Relaxed surfaces of CrSb2 (Pnnm)

Miller indices refer to the conventional cell with roughly a = 6.0 Å, b = 6.9 Å, c = 3.3 Å. A slab's termination, or an adsorbate's site, needn't be the most stable one. Unless it was free, the lattice is the bulk crystal's, which may come from another functional.

A (101) slab with H added as an adsorbate (12 Cr, 1 H and 24 Sb atoms, net moment 0.6 μB), relaxed in RPBE with the first 20 atoms held:
37
Lattice="9.8442 0 0 -0.0308 9.8907 0 0 0 21.2394" pbc="T T F"
Sb 8.839 0.468 6.014
Sb 0.349 4.009 6.05
Sb 3.902 5.414 6.014
Sb 5.256 8.954 6.05
Cr 6.382 1.493 6.775
Cr 1.404 1.554 6.776
Sb 3.851 2.621 6.779
Sb 7.415 3.953 6.799
Cr 1.445 6.439 6.775
Cr 6.311 6.5 6.776
Sb 8.758 7.566 6.779
Sb 2.478 8.898 6.799
Sb 9.568 1.238 8.98
Sb 1.141 4.747 8.95
Sb 4.631 6.183 8.98
Sb 6.047 9.692 8.95
Cr 2.232 2.321 9.37
Cr 7.154 2.321 9.37
Cr 2.217 7.267 9.37
Cr 7.139 7.267 9.37
Sb 4.74 3.409 9.766
Sb 8.233 4.837 9.785
Sb 9.616 8.347 9.833
Sb 3.303 9.785 9.822
Sb 6.946 0.719 11.946
Sb 1.989 5.674 11.928
Sb 5.604 7.01 11.908
Sb 0.656 2.061 11.962
Cr 3.102 3.133 12.002
Cr 7.969 3.18 11.987
Cr 3.058 8.127 12.042
Cr 8.005 8.098 12.13
Sb 4.174 0.678 12.701
Sb 5.519 4.224 12.718
Sb 9.054 5.621 12.671
Sb 0.579 9.158 12.732
H 7.352 8.139 13.625

A (101) slab with N added as an adsorbate (12 Cr, 1 N and 24 Sb atoms, net moment 1.9 μB), relaxed in RPBE with the first 20 atoms held:
37
Lattice="9.8442 0 0 -0.0308 9.8907 0 0 0 21.2394" pbc="T T F"
Sb 8.839 0.468 6.014
Sb 0.349 4.009 6.05
Sb 3.902 5.414 6.014
Sb 5.256 8.954 6.05
Cr 6.382 1.493 6.775
Cr 1.404 1.554 6.776
Sb 3.851 2.621 6.779
Sb 7.415 3.953 6.799
Cr 1.445 6.439 6.775
Cr 6.311 6.5 6.776
Sb 8.758 7.566 6.779
Sb 2.478 8.898 6.799
Sb 9.568 1.238 8.98
Sb 1.141 4.747 8.95
Sb 4.631 6.183 8.98
Sb 6.047 9.692 8.95
Cr 2.232 2.321 9.37
Cr 7.154 2.321 9.37
Cr 2.217 7.267 9.37
Cr 7.139 7.267 9.37
Sb 4.738 3.408 9.778
Sb 8.23 4.834 9.777
Sb 9.613 8.354 9.827
Sb 3.298 9.788 9.819
Sb 6.966 0.752 11.895
Sb 2.036 5.687 11.917
Sb 5.488 6.962 11.926
Sb 0.666 2.08 11.959
Cr 3.119 3.139 12.028
Cr 7.993 3.21 12.012
Cr 3.006 8.172 12.062
Cr 7.958 8.096 12.243
Sb 4.196 0.686 12.705
Sb 9.13 5.635 12.65
Sb 0.532 9.184 12.74
Sb 5.531 4.184 12.775
N 6.885 7.799 13.436

A (101) slab (12 Cr and 24 Sb atoms), relaxed in RPBE with the first 20 atoms held:
36
Lattice="9.8442 0 0 -0.0308 9.8907 0 0 0 21.2394" pbc="T T F"
Sb 8.839 0.468 6.014
Sb 0.349 4.009 6.05
Sb 3.902 5.414 6.014
Sb 5.256 8.954 6.05
Cr 6.382 1.493 6.775
Cr 1.404 1.554 6.776
Sb 3.851 2.621 6.779
Sb 7.415 3.953 6.799
Cr 1.445 6.439 6.775
Cr 6.311 6.5 6.776
Sb 8.758 7.566 6.779
Sb 2.478 8.898 6.799
Sb 9.568 1.238 8.98
Sb 1.141 4.747 8.95
Sb 4.631 6.183 8.98
Sb 6.047 9.692 8.95
Cr 2.232 2.321 9.37
Cr 7.154 2.321 9.37
Cr 2.217 7.267 9.37
Cr 7.139 7.267 9.37
Sb 4.74 3.407 9.768
Sb 8.23 4.839 9.791
Sb 9.647 8.352 9.768
Sb 3.293 9.784 9.792
Sb 6.895 0.706 11.936
Sb 1.957 5.652 11.936
Sb 0.618 2.033 11.952
Cr 3.064 3.108 11.979
Cr 7.934 3.163 11.981
Sb 5.523 6.978 11.952
Cr 2.995 8.111 11.984
Cr 7.97 8.051 11.977
Sb 4.119 0.649 12.689
Sb 5.475 4.189 12.726
Sb 9.025 5.594 12.689
Sb 0.535 9.135 12.726
